Relaxed point defects in Y3Si5Mn (P-62m)

Each is one defect in a periodic cell, named by the atoms that it adds and removes. Nearby atoms may have rearranged, and its site needn't be the most stable one. Unless it was free, the lattice is the bulk crystal's, which may come from another functional.

One Mn vacancy (Mn5Si30Y18, net moment 13.4 μB), relaxed in r2SCAN:
53
Lattice="3.5058 -6.0722 8.0856 -7.0115 0 8.0856 -3.5058 -6.0722 -8.0856" pbc="T T T"
Y -2.334 -8.102 -4.029
Y -5.849 -6.072 -4.029
Y -2.334 -4.043 -4.029
Si -1.15 -10.153 -2.04
Si -4.654 -8.06 -2.004
Si -8.218 -6.072 -2.04
Si -1.21 -6.072 -2.004
Si -4.654 -4.084 -2.004
Si -1.15 -1.991 -2.04
Mn -3.506 -6.072 -1.933
Y -2.302 -8.157 0.023
Y -5.913 -6.072 0.023
Y -2.302 -3.987 0.023
Si -1.073 -10.285 2.024
Si -3.448 -10.134 2.022
Si -0.017 -8.153 2.022
Si -7.052 -8.053 2.022
Si -4.665 -8.08 2.022
Si -8.37 -6.072 2.024
Mn -3.506 -6.072 2.012
Si -1.187 -6.072 2.022
Si -7.052 -4.091 2.022
Si -4.665 -4.064 2.022
Si -0.017 -3.991 2.022
Si -3.448 -2.01 2.022
Si -1.073 -1.859 2.024
Y -5.818 -10.077 4.022
Y -2.309 -8.145 4.028
Y -5.899 -6.072 4.028
Y 1.118 -6.072 4.022
Y -2.309 -3.999 4.028
Y -5.818 -2.068 4.022
Si -3.504 -10.121 6.064
Si -7.013 -8.095 6.064
Si -4.657 -8.066 6.07
Si 0 -8.098 6.064
Mn -3.506 -6.072 6.056
Si -1.204 -6.072 6.07
Si -4.657 -4.079 6.07
Si -7.013 -4.049 6.064
Si 0 -4.047 6.064
Si -3.504 -2.023 6.064
Y -5.837 -10.111 8.069
Y -2.321 -8.124 8.106
Y -5.875 -6.072 8.106
Y 1.157 -6.072 8.069
Y -2.321 -4.021 8.106
Y -5.837 -2.034 8.069
Si -4.663 -8.077 10.108
Mn -3.506 -6.072 10.126
Si -1.191 -6.072 10.108
Si -4.663 -4.067 10.108
Mn -3.506 -6.072 14.072
